Relaxed crystal structures

LaCo4B (P6/mmm), no spin, relaxed in r2SCAN:
{"group": "P6/mmm", "cell": {"a": 5.065, "c": 6.741}, "sites": [["La", "1a", 0, 0, 0], ["La", "1b", 0, 0, 0.5], ["Co", "2c", "1/3", "2/3", 0], ["Co", "6i", 0.5, 0, 0.2883], ["B", "2d", "1/3", "2/3", 0.5]]}

LaReB4 (Cmmm), relaxed in r2SCAN:
{"group": "Cmmm", "cell": {"a": 7.553, "b": 9.698, "c": 3.715}, "sites": [["La", "4i", 0, 0.3026, 0], ["Re", "4g", 0.1686, 0, 0], ["B", "4h", 0.3626, 0, 0.5], ["B", "8q", 0.2185, 0.1524, 0.5], ["B", "4j", 0, 0.0891, 0.5]]}

LaScIr4 (F-43m), relaxed in r2SCAN:
{"group": "F-43m", "cell": {"a": 7.549}, "sites": [["La", "4a", 0, 0, 0], ["Sc", "4c", 0.25, 0.25, 0.25], ["Ir", "16e", 0.6244, 0.6244, 0.6244]]}

LaYIr4 (F-43m), relaxed in r2SCAN:
{"group": "F-43m", "cell": {"a": 7.626}, "sites": [["La", "4a", 0, 0, 0], ["Y", "4c", 0.25, 0.25, 0.25], ["Ir", "16e", 0.6247, 0.6247, 0.6247]]}

LaCeIr4 (F-43m), relaxed in r2SCAN:
{"group": "F-43m", "cell": {"a": 7.662}, "sites": [["La", "4a", 0, 0, 0], ["Ce", "4c", 0.25, 0.25, 0.25], ["Ir", "16e", 0.6249, 0.6249, 0.6249]]}

CaLaIr4 (F-43m), no spin, relaxed in r2SCAN:
{"group": "F-43m", "cell": {"a": 7.628}, "sites": [["La", "4a", 0, 0, 0], ["Ca", "4c", 0.25, 0.25, 0.25], ["Ir", "16e", 0.6247, 0.6247, 0.6247]]}

LaNi4Be (P6/mmm), relaxed in r2SCAN:
{"group": "P6/mmm", "cell": {"a": 5.016, "c": 7.378}, "sites": [["La", "1a", 0, 0, 0], ["La", "1b", 0, 0, 0.5], ["Ni", "2c", "1/3", "2/3", 0], ["Ni", "6i", 0.5, 0, 0.2694], ["Be", "2d", "1/3", "2/3", 0.5]]}

LaIr4B (P6/mmm), no spin, relaxed in r2SCAN:
{"group": "P6/mmm", "cell": {"a": 5.489, "c": 7.332}, "sites": [["La", "1a", 0, 0, 0], ["La", "1b", 0, 0, 0.5], ["Ir", "2c", "1/3", "2/3", 0], ["Ir", "6i", 0.5, 0, 0.2934], ["B", "2d", "1/3", "2/3", 0.5]]}
